Relaxed structures: P-6m2 MoP(0001) on Im-3m Ta(110)

5 cells of MoP(0001) on 6 of Ta(110), with [10-10] along [1-1-1]; the film is strained by +2.0% and −0.1% in the plane and −0.4% along its normal. The learned potential PET-MAD placed the film on the substrate, for up to three pairs of terminations. DFT then relaxed up to 6 Å on each side of the interface, with the rest of the substrate held and the rest of the film rigid, and the same atoms of each slab alone.

The interface (20 Mo, 20 P and 30 Ta atoms), relaxed in r2SCAN+rVV10:
70
Lattice="5.7054 0 0 -2.8527 8.0687 0 0 0 35.84" pbc="T T F"
Ta -0.95 2.687 6.654
Ta 1.902 2.687 6.654
Ta -1.901 5.377 6.654
Ta 0.951 5.377 6.654
Ta -2.852 8.066 6.654
Ta 0.001 8.066 6.654
Ta 0.951 1.344 8.859
Ta 3.804 1.344 8.859
Ta 0 4.034 8.859
Ta 2.853 4.034 8.859
Ta -0.951 6.723 8.859
Ta 1.902 6.723 8.859
Ta 0 0 11.223
Ta 2.853 0 11.223
Ta -0.951 2.69 11.223
Ta 1.902 2.69 11.223
Ta -1.902 5.379 11.223
Ta 0.951 5.379 11.223
Ta 0.941 1.34 13.528
Ta 3.788 1.385 13.542
Ta 2.848 4.047 13.541
Ta -0.952 6.75 13.508
Ta 1.902 6.719 13.531
Ta 0.001 4.036 13.56
Ta -1.712 5.411 15.795
Ta 2.705 7.983 15.803
Ta 2.7 0.106 15.854
Ta 1.814 2.726 15.934
Ta 4.693 2.68 15.903
Ta 1.075 5.417 15.937
Mo 0.206 3.816 18.132
Mo 2.926 5.382 18.141
Mo 0.372 0.732 18.152
Mo 3.161 2.119 18.157
Mo 0.247 6.948 18.151
P 2.184 0.542 19.711
P -0.715 2.217 19.725
P 2.112 3.753 19.706
P -0.798 5.406 19.682
P 2.158 7.099 19.661
Mo 0.254 0.588 21.304
Mo 3.099 2.186 21.314
Mo 0.23 3.817 21.306
Mo 3.071 5.422 21.296
Mo 0.241 7.02 21.3
P 2.141 0.573 22.879
P -0.714 2.196 22.882
P 2.13 3.807 22.879
P -0.733 5.425 22.877
P 2.132 7.041 22.874
Mo 0.24 0.58 24.451
Mo 3.093 2.194 24.451
Mo 0.24 3.808 24.451
Mo 3.093 5.422 24.451
Mo 0.24 7.035 24.451
P 2.132 0.58 26.035
P -0.721 2.193 26.035
P 2.132 3.807 26.035
P -0.721 5.421 26.035
P 2.132 7.035 26.035
Mo 0.238 0.576 27.62
Mo 3.091 2.189 27.62
Mo 0.238 3.803 27.62
Mo 3.091 5.417 27.62
Mo 0.238 7.031 27.62
P 2.13 0.574 29.19
P -0.723 2.188 29.19
P 2.13 3.801 29.19
P -0.723 5.415 29.19
P 2.13 7.029 29.19

The strained slab of P-6m2 MoP(0001) alone (20 Mo and 20 P atoms), relaxed in r2SCAN+rVV10:
40
Lattice="5.7054 0 0 -2.8527 8.0687 0 0 0 24" pbc="T T F"
Mo 0.222 0.621 6.551
Mo 3.075 2.235 6.551
Mo 0.222 3.849 6.551
Mo 3.075 5.462 6.551
Mo 0.222 7.076 6.551
P 2.104 0.621 7.934
P -0.749 2.235 7.934
P 2.104 3.849 7.934
P -0.749 5.462 7.934
P 2.104 7.076 7.934
Mo 0.214 0.623 9.6
Mo 3.067 2.236 9.6
Mo 0.214 3.85 9.6
Mo 3.067 5.464 9.6
Mo 0.214 7.077 9.6
P 2.112 0.622 11.16
P -0.741 2.236 11.16
P 2.112 3.85 11.16
P -0.741 5.463 11.16
P 2.112 7.077 11.16
Mo 0.218 0.621 12.752
Mo 3.071 2.235 12.752
Mo 0.218 3.849 12.752
Mo 3.071 5.463 12.752
Mo 0.218 7.076 12.752
P 2.11 0.621 14.336
P -0.743 2.234 14.336
P 2.11 3.848 14.336
P -0.743 5.462 14.336
P 2.11 7.075 14.336
Mo 0.216 0.617 15.921
Mo 3.069 2.23 15.921
Mo 0.216 3.844 15.921
Mo 3.069 5.458 15.921
Mo 0.216 7.072 15.921
P 2.108 0.615 17.491
P -0.745 2.229 17.491
P 2.108 3.842 17.491
P -0.745 5.456 17.491
P 2.108 7.07 17.491

The interface (20 Mo, 20 P and 30 Ta atoms), relaxed in r2SCAN+rVV10:
70
Lattice="5.7054 0 0 -2.8527 8.0687 0 0 0 35.84" pbc="T T F"
Ta -0.95 2.687 6.795
Ta 1.902 2.687 6.795
Ta -1.901 5.377 6.795
Ta 0.951 5.377 6.795
Ta -2.852 8.066 6.795
Ta 0.001 8.066 6.795
Ta 0.951 1.344 9.001
Ta 3.804 1.344 9.001
Ta 0 4.034 9.001
Ta 2.853 4.034 9.001
Ta -0.951 6.723 9.001
Ta 1.902 6.723 9.001
Ta 0 0 11.365
Ta 2.853 0 11.365
Ta -0.951 2.69 11.365
Ta 1.902 2.69 11.365
Ta -1.902 5.379 11.365
Ta 0.951 5.379 11.365
Ta 0.942 1.293 13.618
Ta 2.866 4.068 13.612
Ta 3.819 1.366 13.685
Ta 0.005 4.033 13.687
Ta -0.947 6.727 13.707
Ta 1.897 6.731 13.732
Ta 1.928 2.698 15.723
Ta 2.953 0.054 16
Ta -0.866 2.723 16.034
Ta 3.653 5.326 16
Ta 0.81 5.419 16.063
Ta -2.76 8.019 16.144
P -0.819 4.512 18.023
P 2.104 6.25 17.985
P 4.733 1.286 18.059
P 1.998 2.97 18.134
P -0.942 7.792 18.15
Mo 0.069 2.925 19.639
Mo 2.983 4.606 19.633
Mo 0.139 6.146 19.608
Mo 2.908 7.814 19.646
Mo 2.926 1.323 19.674
P 4.831 1.343 21.248
P 1.983 2.969 21.197
P -0.85 4.564 21.202
P 1.994 6.177 21.216
P -0.867 7.763 21.215
Mo 2.94 1.335 22.794
Mo 0.093 2.954 22.792
Mo 2.949 4.567 22.786
Mo 0.098 6.167 22.786
Mo 2.942 7.783 22.79
P 4.838 1.334 24.386
P 1.985 2.948 24.386
P -0.868 4.561 24.386
P 1.985 6.175 24.386
P -0.868 7.789 24.386
Mo 2.946 1.334 25.957
Mo 0.093 2.948 25.957
Mo 2.946 4.562 25.957
Mo 0.093 6.176 25.957
Mo 2.946 7.789 25.957
P 4.838 1.335 27.617
P 1.985 2.949 27.617
P -0.868 4.562 27.617
P 1.985 6.176 27.617
P -0.868 7.79 27.617
Mo 2.955 1.335 29.031
Mo 0.102 2.948 29.031
Mo 2.955 4.562 29.031
Mo 0.102 6.176 29.031
Mo -2.75 7.79 29.031

The strained slab of P-6m2 MoP(0001) alone (20 Mo and 20 P atoms), relaxed in r2SCAN+rVV10:
40
Lattice="5.7054 0 0 -2.8527 8.0687 0 0 0 24" pbc="T T F"
P 4.859 1.348 6.527
P 2.006 2.961 6.527
P -0.846 4.575 6.527
P 2.006 6.189 6.527
P -0.846 7.802 6.527
Mo 2.966 1.348 8.071
Mo 0.113 2.962 8.071
Mo 2.966 4.576 8.071
Mo 0.113 6.189 8.071
Mo -2.74 7.803 8.071
P 4.858 1.35 9.694
P 2.005 2.964 9.694
P -0.847 4.578 9.694
P 2.005 6.191 9.694
P -0.847 7.805 9.694
Mo 2.964 1.35 11.255
Mo 0.111 2.964 11.255
Mo 2.964 4.578 11.255
Mo 0.111 6.191 11.255
Mo -2.742 7.805 11.255
P 4.857 1.351 12.845
P 2.005 2.965 12.845
P -0.848 4.578 12.845
P 2.005 6.192 12.845
P -0.848 7.806 12.845
Mo 2.966 1.351 14.416
Mo 0.113 2.965 14.416
Mo 2.966 4.579 14.416
Mo 0.113 6.192 14.416
Mo -2.74 7.806 14.416
P 4.858 1.352 16.076
P 2.005 2.965 16.076
P -0.848 4.579 16.076
P 2.005 6.193 16.076
P -0.848 7.807 16.076
Mo 2.975 1.351 17.49
Mo 0.122 2.965 17.49
Mo 2.975 4.579 17.49
Mo 0.122 6.193 17.49
Mo -2.731 7.807 17.49
